Relaxed point defects in Ga8SbAs7 (Pmn21)

Each is one defect in a periodic cell, named by the atoms that it adds and removes. Nearby atoms may have rearranged, and its site needn't be the most stable one. Unless it was free, the lattice is the bulk crystal's, which may come from another functional.

One As vacancy (As55Ga64Sb8, charge -3, atomic moments summing to 1.2 μB), loosely relaxed in r2SCAN:
127
Lattice="-8.0684 0 6.6514 8.0684 0 6.6514 0 27.9753 0" pbc="T T T"
Ga 0 7.608 0.141
Ga -0.001 14.533 0.089
Ga 0 21.474 0.069
Sb 0 0.623 2.505
As -1.977 4.147 2.644
As 1.977 4.147 2.645
As -0.001 7.618 2.622
As -2.018 11.08 2.598
As 2.017 11.08 2.598
As 0 14.545 2.578
As -2.02 18.011 2.564
As 2.02 18.011 2.564
As 0 21.466 2.558
As -2.015 24.928 2.59
As 2.015 24.928 2.59
Ga -4.03 9.91 3.447
Ga -0.001 9.917 3.444
Ga 4.029 9.91 3.448
Ga -2.018 13.388 3.422
Ga 2.017 13.387 3.422
Ga -4.035 16.857 3.402
Ga 0 16.863 3.406
Ga 4.035 16.857 3.402
Ga -2.024 20.338 3.403
Ga 2.024 20.338 3.403
Ga -4.057 23.828 3.42
Ga 0 23.787 3.427
Ga 4.057 23.828 3.42
Ga -1.996 27.249 3.425
Ga 1.996 27.249 3.424
Ga -4.043 3.079 3.498
Ga 4.043 3.079 3.498
Ga -2.011 6.442 3.479
Ga 2.01 6.442 3.479
Ga 0 3 3.695
Sb -6.053 27.342 5.814
Sb 6.053 27.342 5.813
As -4.024 9.899 5.933
As -0.001 9.898 5.93
As 4.022 9.898 5.934
As -6.046 13.382 5.91
As -2.016 13.382 5.91
As 2.015 13.382 5.91
As 6.045 13.382 5.91
As -4.032 16.851 5.89
As -0.001 16.854 5.893
As 4.03 16.851 5.89
As -6.047 20.314 5.889
As -2.019 20.323 5.89
As 2.018 20.323 5.891
As 6.047 20.313 5.889
As -4.034 23.798 5.897
As 0 23.798 5.894
As 4.034 23.798 5.897
As -4.073 3.042 5.953
As 4.072 3.042 5.953
As -1.997 6.361 5.961
As 1.995 6.361 5.961
As -6.054 6.47 5.959
As 6.053 6.47 5.959
Sb -1.667 27.59 6.001
Sb 1.668 27.591 6
Ga 0.001 2.409 6.162
Ga -3.971 0.679 6.571
Ga 3.972 0.68 6.571
Ga -4.033 14.541 6.74
Ga -0.001 14.542 6.74
Ga 4.032 14.541 6.74
Ga -6.051 18.008 6.726
Ga -2.017 18.017 6.728
Ga 2.016 18.017 6.728
Ga 6.05 18.007 6.726
Ga -4.032 21.495 6.732
Ga 0 21.5 6.722
Ga 4.032 21.495 6.732
Ga -2.015 25.037 6.695
Ga 2.014 25.038 6.695
Ga -1.901 3.931 6.758
Ga 1.9 3.931 6.758
Ga -6.062 4.142 6.815
Ga 6.061 4.142 6.814
Ga -3.999 7.552 6.784
Ga -0.001 7.55 6.768
Ga 3.997 7.551 6.784
Ga -6.042 11.058 6.762
Ga -2.013 11.057 6.759
Ga 2.011 11.057 6.758
Ga 6.04 11.058 6.762
Ga -6.062 24.909 6.77
Ga 6.062 24.908 6.77
Sb 0.002 0.736 8.847
Sb -4.068 0.621 9.189
Sb 4.069 0.621 9.189
As -2.023 11.076 9.248
As 2.022 11.076 9.248
As -4.034 14.54 9.228
As -0.001 14.538 9.228
As 4.033 14.54 9.228
As -2.016 18.01 9.217
As 2.015 18.01 9.217
As -4.027 21.49 9.222
As 0 21.483 9.213
As 4.028 21.49 9.222
As -2.007 24.94 9.181
As 2.008 24.94 9.181
As -2.027 4.195 9.267
As 2.028 4.196 9.267
As -4.041 7.61 9.274
As 0 7.623 9.265
As 4.04 7.61 9.273
Ga -1.933 27.31 9.865
Ga 1.935 27.309 9.866
Ga 0 23.825 10.05
Ga 0.001 3.072 10.116
Ga -2.016 6.469 10.126
Ga 2.016 6.469 10.126
Ga -0.001 9.921 10.09
Ga -2.02 13.384 10.074
Ga 2.019 13.384 10.074
Ga 0 16.855 10.057
Ga -2.014 20.337 10.052
Ga 2.015 20.338 10.052
As -0.001 16.844 12.543
As 0 23.769 12.545
As 0 3.072 12.563
As -0.001 9.93 12.579
Ga -0.001 0.752 13.254

One As vacancy (As55Ga64Sb8, charge +1), loosely relaxed in r2SCAN:
127
Lattice="-8.0684 0 6.6514 8.0684 0 6.6514 0 27.9753 0" pbc="T T T"
Ga 0.001 7.63 0.124
Ga 0 14.537 0.11
Ga -0.001 21.432 0.1
Sb 0 0.58 2.474
As 0.001 7.634 2.598
As -2.018 11.083 2.596
As 2.02 11.083 2.596
As 0 14.545 2.59
As -2.023 18.006 2.589
As 2.022 18.007 2.589
As -0.002 21.446 2.576
As -2.014 24.898 2.584
As 2.012 24.898 2.583
As -1.96 4.155 2.655
As 1.961 4.155 2.656
Ga -4.029 9.929 3.443
Ga 0 9.943 3.439
Ga 4.03 9.93 3.443
Ga -2.018 13.399 3.434
Ga 2.018 13.399 3.434
Ga -4.037 16.853 3.43
Ga -0.001 16.86 3.428
Ga 4.035 16.852 3.43
Ga -2.027 20.321 3.423
Ga 2.023 20.321 3.424
Ga -0.001 23.747 3.418
Ga -4.041 23.788 3.431
Ga 4.039 23.787 3.43
Ga -1.995 27.191 3.39
Ga 1.994 27.19 3.392
Ga -4.045 3.112 3.46
Ga 4.045 3.112 3.46
Ga -2 6.485 3.456
Ga 2 6.485 3.457
Ga 0.001 2.95 3.594
Sb -6.039 27.344 5.788
Sb 6.039 27.343 5.788
As -4.085 3.058 5.921
As 4.085 3.057 5.921
As -1.986 6.384 5.931
As 1.988 6.384 5.931
As -6.051 6.469 5.94
As 6.053 6.469 5.94
As -4.019 9.899 5.924
As 0.002 9.903 5.92
As 4.021 9.899 5.924
As -6.049 13.382 5.915
As -2.015 13.382 5.916
As 2.015 13.383 5.917
As 6.05 13.383 5.916
As -4.033 16.849 5.911
As 4.032 16.85 5.911
As -0.001 16.854 5.911
As -6.037 20.324 5.91
As -2.022 20.315 5.906
As 2.019 20.315 5.907
As 6.034 20.324 5.909
As -0.001 23.747 5.891
As -4.017 23.826 5.907
As 4.015 23.825 5.906
Sb -1.64 27.546 5.97
Sb 1.639 27.542 5.971
Ga -0.001 2.485 6.176
Ga -3.974 0.737 6.586
Ga 3.973 0.736 6.585
Ga -1.978 4.011 6.741
Ga 1.978 4.01 6.74
Ga 1.962 24.949 6.749
Ga -1.964 24.951 6.748
Ga -6.083 4.17 6.806
Ga 6.083 4.17 6.806
Ga -4.007 7.573 6.774
Ga 0.001 7.581 6.764
Ga 4.009 7.573 6.773
Ga -6.04 11.063 6.767
Ga -2.01 11.064 6.762
Ga 2.013 11.064 6.763
Ga 6.043 11.063 6.766
Ga -4.032 14.533 6.755
Ga 0 14.536 6.761
Ga 4.033 14.533 6.755
Ga -6.042 17.999 6.76
Ga -2.019 17.996 6.757
Ga 2.017 17.996 6.757
Ga 6.041 18 6.76
Ga -0.002 21.438 6.762
Ga -4.017 21.487 6.752
Ga 4.015 21.486 6.753
Ga -6.068 24.896 6.759
Ga 6.066 24.896 6.759
Sb -0.002 0.777 8.769
Sb -4.074 0.637 9.199
Sb 4.072 0.637 9.199
As -2.026 4.212 9.233
As 2.026 4.212 9.232
As -2.023 11.081 9.246
As 2.024 11.08 9.247
As -4.035 14.542 9.237
As 0 14.542 9.243
As 4.034 14.542 9.238
As -2.019 18.005 9.239
As 2.018 18.006 9.239
As -4.028 21.477 9.234
As -0.001 21.456 9.238
As 4.025 21.478 9.234
As -2.001 24.908 9.209
As 1.999 24.909 9.209
As -4.041 7.613 9.256
As 0.001 7.637 9.252
As 4.042 7.613 9.255
Ga -1.937 27.273 9.818
Ga 1.934 27.274 9.818
Ga 0 3.112 10.074
Ga -2.011 6.508 10.104
Ga 2.013 6.508 10.104
Ga 0 9.95 10.086
Ga -2.02 13.396 10.084
Ga 2.02 13.397 10.084
Ga 0 16.857 10.08
Ga -2.022 20.318 10.079
Ga 2.018 20.319 10.08
Ga -0.001 23.767 10.075
As 0 3.08 12.527
As 0.001 9.936 12.568
As -0.001 16.863 12.563
As -0.001 23.747 12.56
Ga 0 0.781 13.2

One As vacancy (As55Ga64Sb8, charge -1, atomic moments summing to 1.2 μB), loosely relaxed in r2SCAN:
127
Lattice="-8.0684 0 6.6514 8.0684 0 6.6514 0 27.9753 0" pbc="T T T"
Ga -0.001 14.539 0.107
Ga -0.001 21.457 0.062
Ga 0 7.624 0.164
Sb 0.001 0.564 2.456
As -0.001 21.446 2.545
As -2.014 24.896 2.536
As 2.014 24.897 2.536
As 0 7.622 2.642
As -2.015 11.08 2.616
As 2.015 11.08 2.616
As 0 14.547 2.592
As -2.023 18.008 2.575
As 2.023 18.008 2.575
As -1.945 4.13 2.68
As 1.946 4.131 2.68
Ga -2.015 13.394 3.439
Ga 2.015 13.393 3.44
Ga -4.036 16.853 3.418
Ga 0 16.863 3.419
Ga 4.035 16.852 3.418
Ga -2.028 20.33 3.403
Ga 2.027 20.33 3.403
Ga -4.051 23.81 3.385
Ga 0 23.756 3.385
Ga 4.05 23.81 3.385
Ga -2.004 27.191 3.365
Ga 2.004 27.191 3.367
Ga -4.029 3.105 3.504
Ga 4.029 3.104 3.504
Ga -2 6.445 3.491
Ga 2.001 6.445 3.491
Ga -4.026 9.918 3.463
Ga 0 9.925 3.467
Ga 4.026 9.919 3.463
Ga 0 2.885 3.676
Sb -6.038 27.349 5.736
Sb 6.037 27.349 5.737
As -4.027 9.901 5.947
As 4.026 9.901 5.947
As -6.049 13.382 5.924
As -2.016 13.38 5.925
As 2.015 13.38 5.926
As 6.048 13.382 5.924
As -4.034 16.849 5.904
As 4.033 16.849 5.904
As -0.001 16.85 5.904
As -6.041 20.318 5.886
As -2.02 20.312 5.888
As 2.02 20.312 5.888
As 6.04 20.317 5.886
As -4.029 23.8 5.862
As 0 23.751 5.855
As 4.028 23.8 5.862
Sb -1.672 27.485 5.94
Sb 1.672 27.484 5.941
As -4.082 3.055 5.958
As 4.081 3.056 5.958
As -2.002 6.391 5.973
As 2.001 6.391 5.973
As -6.055 6.471 5.987
As 6.055 6.471 5.987
As 0 9.903 5.952
Ga -0.001 2.71 6.206
Ga -3.963 0.705 6.569
Ga 3.962 0.706 6.569
Ga -6.048 18.006 6.741
Ga -2.017 18.003 6.742
Ga 2.016 18.003 6.741
Ga 6.047 18.006 6.742
Ga -4.024 21.489 6.723
Ga 0 21.463 6.721
Ga 4.023 21.489 6.723
Ga -6.061 24.91 6.715
Ga -1.99 24.948 6.694
Ga 1.99 24.948 6.694
Ga 6.061 24.91 6.715
Ga -2 4.027 6.824
Ga 1.998 4.027 6.823
Ga -6.083 4.147 6.835
Ga 6.083 4.147 6.835
Ga -4.01 7.573 6.807
Ga 0 7.57 6.793
Ga 4.009 7.573 6.807
Ga -6.043 11.064 6.782
Ga -2.017 11.061 6.78
Ga 2.016 11.061 6.78
Ga 6.042 11.064 6.782
Ga -4.033 14.537 6.755
Ga -0.001 14.537 6.76
Ga 4.032 14.537 6.755
Sb 0.001 0.838 8.715
Sb -4.077 0.641 9.181
Sb 4.077 0.642 9.181
As -4.034 14.538 9.241
As 0 14.536 9.245
As 4.033 14.538 9.241
As -2.018 18.006 9.227
As 2.017 18.006 9.227
As -4.025 21.482 9.208
As 0 21.471 9.206
As 4.024 21.483 9.208
As -1.999 24.934 9.162
As 1.998 24.933 9.161
As -2.045 4.224 9.302
As 2.045 4.224 9.301
As -4.05 7.61 9.293
As 0 7.621 9.288
As 4.05 7.61 9.293
As -2.021 11.072 9.266
As 2.021 11.072 9.266
Ga -1.918 27.32 9.773
Ga 1.919 27.319 9.772
Ga -0.001 23.799 10.034
Ga 0 3.107 10.108
Ga 0 9.925 10.109
Ga -2.019 13.385 10.089
Ga 2.018 13.385 10.089
Ga -0.001 16.854 10.069
Ga -2.017 20.329 10.052
Ga 2.016 20.328 10.052
Ga -2.025 6.5 10.158
Ga 2.025 6.5 10.158
As -0.001 23.759 12.52
As 0 3.069 12.554
As -0.001 9.933 12.596
As -0.001 16.854 12.555
Ga -0.001 0.745 13.201

One As vacancy (As55Ga64Sb8, charge -2, atomic moments summing to 0.6 μB), loosely relaxed in r2SCAN:
127
Lattice="-8.0684 0 6.6514 8.0684 0 6.6514 0 27.9753 0" pbc="T T T"
Ga -0.002 21.469 0.049
Ga -0.001 14.537 0.103
Ga 0.002 7.623 0.185
Sb -0.006 0.56 2.455
As -0.002 21.445 2.536
As -2.022 24.885 2.506
As 2.011 24.89 2.51
As -2.01 11.082 2.621
As 2.012 11.081 2.621
As 0 14.547 2.588
As -2.023 18.003 2.561
As 2.022 18.003 2.561
As -1.938 4.123 2.689
As 1.946 4.122 2.689
As 0.002 7.616 2.665
Ga -2.012 13.393 3.44
Ga 2.013 13.392 3.44
Ga -4.036 16.85 3.406
Ga 4.035 16.85 3.405
Ga -0.001 16.864 3.41
Ga -2.03 20.328 3.389
Ga 2.027 20.329 3.388
Ga -4.06 23.812 3.37
Ga -0.004 23.763 3.377
Ga 4.049 23.816 3.371
Ga -2.016 27.177 3.358
Ga 2.005 27.188 3.352
Ga -4.014 3.102 3.536
Ga 4.023 3.101 3.536
Ga -2.002 6.43 3.511
Ga 2.008 6.429 3.511
Ga -4.023 9.923 3.47
Ga 0.001 9.918 3.484
Ga 4.026 9.922 3.47
Ga 0.004 2.859 3.724
Sb -6.02 27.355 5.722
Sb 6.018 27.353 5.713
As -0.004 23.738 5.846
As -4.039 23.768 5.847
As 4.024 23.776 5.847
As -6.05 13.387 5.923
As -2.016 13.385 5.925
As 2.016 13.386 5.925
As 6.049 13.387 5.923
As -4.036 16.847 5.893
As -0.002 16.847 5.894
As 4.033 16.847 5.892
As -6.054 20.305 5.872
As -2.023 20.302 5.874
As 2.02 20.301 5.873
As 6.048 20.308 5.873
Sb -1.684 27.419 5.912
Sb 1.682 27.439 5.911
As -4.045 3.063 5.982
As 4.053 3.068 5.982
As -2.011 6.416 5.994
As 2.015 6.419 5.995
As -6.053 6.476 6.01
As 6.058 6.477 6.01
As -4.03 9.915 5.957
As 0 9.915 5.964
As 4.032 9.917 5.957
Ga 0.01 2.837 6.214
Ga -3.933 0.702 6.576
Ga 3.937 0.708 6.577
Ga -6.055 18.001 6.727
Ga -2.018 18 6.728
Ga 2.015 17.999 6.728
Ga 6.05 18.003 6.726
Ga -4.036 21.473 6.707
Ga -0.001 21.458 6.701
Ga 4.028 21.477 6.706
Ga -6.059 24.909 6.696
Ga -2.01 24.931 6.671
Ga 1.993 24.942 6.671
Ga 6.049 24.91 6.694
Ga -4.014 7.585 6.824
Ga 0.001 7.575 6.807
Ga 4.018 7.586 6.824
Ga -6.043 11.07 6.787
Ga -2.018 11.065 6.785
Ga 2.019 11.065 6.785
Ga 6.044 11.07 6.787
Ga -4.034 14.54 6.751
Ga 0 14.538 6.754
Ga 4.034 14.54 6.751
Ga -6.065 4.133 6.852
Ga -1.98 4.06 6.88
Ga 1.988 4.067 6.884
Ga 6.072 4.136 6.851
Sb 0.004 0.88 8.686
As -2.002 24.94 9.138
As 1.995 24.944 9.138
Sb -4.067 0.641 9.174
Sb 4.069 0.641 9.174
As -4.034 14.534 9.237
As 0 14.532 9.239
As 4.035 14.534 9.237
As -2.016 17.998 9.214
As 2.015 17.997 9.213
As -4.023 21.479 9.193
As -0.002 21.468 9.188
As 4.018 21.476 9.192
As -2.047 4.229 9.349
As -4.05 7.617 9.309
As 0.003 7.616 9.304
As 4.055 7.62 9.309
As -2.019 11.071 9.271
As 2.021 11.071 9.271
As 2.057 4.233 9.353
Ga -1.896 27.336 9.758
Ga 1.896 27.339 9.769
Ga -2.014 20.325 10.037
Ga 2.009 20.324 10.036
Ga -0.003 23.806 10.009
Ga 0.006 3.084 10.142
Ga 0.001 9.917 10.121
Ga -2.018 13.382 10.088
Ga 2.018 13.382 10.088
Ga -0.001 16.848 10.061
Ga -2.03 6.498 10.182
Ga 2.037 6.501 10.183
As -0.002 16.845 12.546
As -0.005 23.764 12.495
As 0.004 3.076 12.582
As 0.001 9.935 12.608
Ga -0.004 0.73 13.211

One Sb vacancy (As56Ga64Sb7, charge -3), loosely relaxed in r2SCAN:
127
Lattice="-8.0684 0 6.6514 8.0684 0 6.6514 0 27.9753 0" pbc="T T T"
Ga 0.001 7.627 0.088
Ga 0 14.56 0.09
Ga 0 21.486 0.083
Ga -0.071 0.848 0.942
As -1.923 4.151 2.587
As 1.967 4.181 2.583
As 0.001 7.642 2.575
As -2.018 11.096 2.577
As 2.019 11.098 2.577
As 0 14.558 2.578
As -2.023 18.016 2.577
As 2.025 18.013 2.576
As 0.003 21.435 2.568
As -1.968 24.947 2.58
As 1.963 24.979 2.597
Ga -1.302 27.379 3.087
Ga 0.058 2.548 3.206
Ga 1.311 27.424 3.184
Ga -3.969 3.083 3.422
Ga 3.989 3.079 3.427
Ga -1.995 6.434 3.414
Ga 2.006 6.456 3.42
Ga -4.033 9.922 3.413
Ga 0.001 9.932 3.413
Ga 4.038 9.928 3.412
Ga -2.021 13.402 3.415
Ga 2.021 13.403 3.415
Ga -4.037 16.868 3.415
Ga 0 16.877 3.413
Ga 4.039 16.866 3.415
Ga -2.027 20.342 3.417
Ga 2.028 20.336 3.418
Ga 0.005 23.758 3.399
Ga -4.005 23.858 3.432
Ga 3.988 23.854 3.424
Sb -1.982 27.381 5.73
As 0.004 3.063 5.786
Sb 2.012 27.38 5.784
As -4.043 3.081 5.893
As 4.048 3.073 5.899
As -6.05 6.499 5.896
As -2.017 6.477 5.906
As 2.02 6.477 5.91
As 6.049 6.505 5.897
As -4.031 9.946 5.899
As 0.001 9.939 5.9
As 4.031 9.95 5.899
As -6.051 13.407 5.904
As -2.016 13.405 5.904
As 2.016 13.407 5.904
As 6.052 13.407 5.904
As -4.032 16.871 5.903
As -0.002 16.871 5.902
As 4.033 16.87 5.903
As -6.045 20.332 5.902
As -2.02 20.338 5.906
As 2.017 20.33 5.906
As 6.046 20.331 5.902
As -4.032 23.813 5.912
As 0.003 23.775 5.896
As 4.019 23.796 5.906
Sb 6.238 27.383 5.919
Sb -6.272 27.427 5.988
Ga -4.078 0.724 6.6
Ga 4.094 0.723 6.635
Ga 0.001 0.793 6.692
Ga -1.983 4.129 6.75
Ga -4.032 7.616 6.742
Ga 0.001 7.606 6.738
Ga 4.032 7.621 6.744
Ga -6.051 11.084 6.741
Ga -2.013 11.081 6.739
Ga 2.013 11.084 6.74
Ga 6.052 11.084 6.74
Ga -4.033 14.561 6.739
Ga -0.001 14.561 6.741
Ga 4.034 14.561 6.739
Ga -6.048 18.032 6.74
Ga -2.017 18.037 6.741
Ga 2.014 18.031 6.741
Ga 6.049 18.032 6.741
Ga -4.036 21.513 6.742
Ga 4.032 21.503 6.743
Ga -1.993 24.957 6.748
Ga 1.987 4.127 6.752
Ga -6.074 4.181 6.772
Ga 6.072 4.189 6.776
Ga 0 21.496 6.754
Ga -6.058 24.939 6.796
Ga 6.042 24.919 6.78
Ga 1.998 24.953 6.767
Sb -4.33 0.601 9.192
Sb -0.027 0.633 9.235
Sb 4.313 0.589 9.225
As -2.014 4.157 9.237
As 2.024 4.153 9.238
As -4.043 7.633 9.227
As 0.001 7.615 9.226
As 4.052 7.623 9.229
As -2.012 11.094 9.227
As 2.016 11.09 9.227
As -4.028 14.553 9.226
As 0.003 14.569 9.229
As 4.031 14.554 9.226
As -2.022 18.032 9.227
As 2.022 18.032 9.228
As -4.045 21.506 9.231
As 0 21.498 9.238
As 4.042 21.51 9.232
As -2.032 24.925 9.211
As 2.021 24.941 9.232
Ga -2.166 27.261 10.006
Ga 2.101 27.284 10.042
Ga -2.031 6.461 10.063
Ga 2.033 6.459 10.061
Ga 0.001 9.917 10.062
Ga -2.011 13.402 10.066
Ga 2.015 13.399 10.067
Ga 0 16.89 10.065
Ga -2.027 20.363 10.067
Ga 2.027 20.363 10.067
Ga -0.004 23.839 10.087
Ga 0.002 3.076 10.199
As 0.001 9.951 12.548
As -0.006 3.004 12.64
As 0.001 16.873 12.554
As -0.002 23.777 12.561

One Sb vacancy (As56Ga64Sb7, charge +1), loosely relaxed in r2SCAN:
127
Lattice="-8.0684 0 6.6514 8.0684 0 6.6514 0 27.9753 0" pbc="T T T"
Ga -0.001 21.435 0.042
Ga 0 7.65 0.131
Ga 0 14.559 0.097
Ga -0.009 0.538 0.656
As -0.001 21.444 2.527
As 1.95 24.949 2.522
As -1.949 24.952 2.522
As -2.077 4.226 2.603
As 2.076 4.226 2.605
As 0 7.654 2.617
As -2.019 11.102 2.593
As 2.02 11.102 2.593
As 0 14.563 2.58
As -2.025 18.018 2.557
As 2.025 18.018 2.557
Ga -1.426 27.375 2.977
Ga 1.434 27.37 2.986
Ga 0 9.976 3.445
Ga -2.018 13.419 3.429
Ga 2.018 13.419 3.429
Ga -4.036 16.868 3.406
Ga 0 16.884 3.407
Ga 4.035 16.868 3.407
Ga -2.024 20.33 3.39
Ga 2.022 20.33 3.39
Ga 0 23.733 3.371
Ga -4.023 23.846 3.376
Ga 4.023 23.844 3.376
Ga -4.044 3.04 3.502
Ga 4.042 3.038 3.503
Ga -2.018 6.546 3.488
Ga 2.018 6.547 3.489
Ga -4.035 9.969 3.45
Ga 4.035 9.969 3.45
Ga -0.001 3.479 3.565
Sb -1.963 27.369 5.651
Sb 1.965 27.367 5.655
As -0.001 3.075 5.946
As -6.065 6.491 5.939
As 6.065 6.491 5.938
As -4.038 9.942 5.93
As 4.039 9.943 5.93
As 0 9.951 5.926
As -6.051 13.41 5.91
As -2.018 13.405 5.912
As 2.018 13.404 5.911
As 6.052 13.41 5.91
As -4.033 16.861 5.887
As 0 16.86 5.889
As 4.032 16.861 5.887
As -6.04 20.312 5.871
As -2.02 20.308 5.872
As 2.018 20.308 5.872
As 6.039 20.312 5.871
As -0.001 23.739 5.856
As -4.024 23.766 5.852
As 4.023 23.765 5.852
Sb 6.096 27.33 5.949
As -4.041 3.075 5.961
As 4.039 3.074 5.962
As -2.017 6.495 5.966
As 2.017 6.495 5.966
Sb -6.102 27.334 5.954
Ga -3.988 0.728 6.607
Ga 0.001 0.726 6.631
Ga 3.988 0.728 6.608
Ga -4.034 14.558 6.746
Ga 0 14.555 6.748
Ga 4.034 14.558 6.746
Ga -6.048 18.003 6.727
Ga -2.016 18.002 6.728
Ga 2.015 18.002 6.728
Ga 6.047 18.003 6.727
Ga -0.001 21.436 6.712
Ga -4.027 21.457 6.711
Ga 4.026 21.456 6.711
Ga -6.053 24.823 6.732
Ga 6.051 24.823 6.732
Ga -2 24.91 6.667
Ga 1.999 24.908 6.668
Ga -6.082 4.187 6.782
Ga -2.024 4.189 6.823
Ga 2.022 4.189 6.823
Ga 6.081 4.188 6.781
Ga -4.044 7.636 6.785
Ga 4.045 7.636 6.785
Ga 0 7.652 6.788
Ga -6.051 11.104 6.763
Ga -2.018 11.097 6.763
Ga 2.019 11.097 6.764
Ga 6.052 11.105 6.763
Sb -4.214 0.579 9.213
Sb 0.002 0.646 9.2
Sb 4.214 0.58 9.213
As -2.012 11.098 9.246
As 2.013 11.098 9.246
As -4.031 14.553 9.228
As 0 14.572 9.231
As 4.031 14.553 9.228
As -2.027 18.032 9.208
As 2.026 18.032 9.208
As -4.05 21.515 9.192
As -0.001 21.471 9.186
As 4.049 21.516 9.193
As -2.016 24.955 9.162
As 2.015 24.955 9.163
As -1.992 4.161 9.325
As 1.99 4.162 9.325
As -4.023 7.644 9.267
As 0.001 7.638 9.265
As 4.024 7.644 9.268
Ga -2.03 20.349 10.045
Ga 2.029 20.35 10.045
Ga -0.001 23.783 10.007
Ga -2.056 27.24 9.98
Ga 2.058 27.24 9.984
Ga -2.013 6.495 10.112
Ga 2.014 6.495 10.113
Ga 0 9.957 10.099
Ga -2.014 13.418 10.079
Ga 2.014 13.417 10.08
Ga 0 16.897 10.06
Ga -0.001 3.014 10.272
As -0.001 16.866 12.54
As -0.001 23.737 12.486
As 0.001 9.953 12.581
As -0.002 2.875 12.812

One Sb vacancy (As56Ga64Sb7, charge -1), loosely relaxed in r2SCAN:
127
Lattice="-8.0684 0 6.6514 8.0684 0 6.6514 0 27.9753 0" pbc="T T T"
Ga 0 7.634 0.048
Ga 0 14.558 0.09
Ga -0.001 21.465 0.108
Ga -0.001 0.964 1.169
As -2.024 4.218 2.53
As 2.025 4.218 2.53
As 0 7.654 2.539
As -2.02 11.1 2.56
As 2.02 11.1 2.56
As 0 14.562 2.576
As -2.028 18.016 2.589
As 2.028 18.016 2.589
As -0.001 21.416 2.593
As -1.969 24.879 2.616
As 1.968 24.879 2.617
Ga 0 2.876 3.066
Ga -1.386 27.267 3.095
Ga 1.385 27.267 3.098
Ga -4.01 3.059 3.398
Ga 4.01 3.059 3.398
Ga -1.999 6.497 3.398
Ga 1.999 6.497 3.398
Ga -4.036 9.936 3.392
Ga 4.036 9.936 3.392
Ga 0 9.953 3.395
Ga -2.02 13.408 3.412
Ga 2.02 13.408 3.412
Ga -4.039 16.865 3.425
Ga 0 16.878 3.421
Ga 4.039 16.864 3.425
Ga -2.033 20.33 3.438
Ga 2.032 20.33 3.438
Ga -0.001 23.702 3.456
Ga -4.029 23.836 3.47
Ga 4.029 23.835 3.47
As 0 2.97 5.667
Sb -1.993 27.358 5.73
Sb 1.99 27.357 5.732
As -6.046 6.515 5.842
As 6.046 6.514 5.842
As -4.059 3.058 5.872
As 4.059 3.058 5.872
As -2.011 6.472 5.877
As 2.012 6.471 5.877
As -4.029 9.948 5.876
As 0 9.944 5.879
As 4.029 9.948 5.876
As -6.05 13.407 5.898
As -2.015 13.408 5.898
As 2.015 13.407 5.898
As 6.05 13.407 5.898
As -4.032 16.868 5.909
As 0 16.876 5.908
As 4.032 16.868 5.909
As -6.046 20.326 5.922
As -2.021 20.338 5.924
As 2.02 20.337 5.924
As 6.045 20.326 5.922
As -4.037 23.809 5.948
As 4.035 23.809 5.949
As -0.001 23.771 5.952
Sb -6.3 27.445 6.125
Sb 6.299 27.444 6.125
Ga -4.049 0.719 6.621
Ga -0.002 0.745 6.641
Ga 4.047 0.719 6.622
Ga -1.977 4.115 6.653
Ga 1.977 4.114 6.653
Ga -6.071 4.222 6.715
Ga 6.071 4.221 6.716
Ga -4.031 7.627 6.711
Ga 0 7.623 6.711
Ga 4.031 7.627 6.711
Ga -6.049 11.087 6.726
Ga -2.013 11.088 6.728
Ga 2.013 11.087 6.728
Ga 6.05 11.087 6.726
Ga -4.032 14.556 6.741
Ga 0 14.56 6.742
Ga 4.032 14.556 6.741
Ga -6.047 18.016 6.756
Ga -2.019 18.026 6.754
Ga 2.019 18.026 6.753
Ga 6.047 18.016 6.756
Ga -4.039 21.494 6.769
Ga 0 21.475 6.781
Ga 4.038 21.493 6.769
Ga -6.074 24.899 6.822
Ga 6.073 24.899 6.821
Ga -2.006 24.952 6.79
Ga 2.004 24.951 6.791
Sb -4.25 0.552 9.239
Sb 4.249 0.552 9.24
Sb -0.001 0.677 9.21
As -1.993 4.145 9.183
As 1.993 4.144 9.183
As -4.044 7.631 9.193
As 0.001 7.623 9.189
As 4.045 7.632 9.193
As -2.012 11.093 9.214
As 2.013 11.092 9.213
As -4.029 14.555 9.226
As 0 14.566 9.228
As 4.029 14.554 9.226
As -2.021 18.03 9.238
As 2.021 18.03 9.238
As -4.034 21.507 9.255
As -0.001 21.496 9.259
As 4.034 21.508 9.255
As -2.022 24.992 9.291
As 2.021 24.992 9.292
Ga -2.027 6.467 10.008
Ga 2.027 6.467 10.008
Ga 0 9.927 10.049
Ga -2.014 13.404 10.064
Ga 2.014 13.403 10.064
Ga 0 16.885 10.072
Ga -2.024 20.349 10.09
Ga 2.023 20.349 10.09
Ga -0.001 23.825 10.099
Ga -2.049 27.317 10.115
Ga 2.048 27.318 10.115
Ga 0 3.099 10.191
As 0.001 9.953 12.531
As 0 16.873 12.559
As 0 23.759 12.572
As 0 2.986 12.661
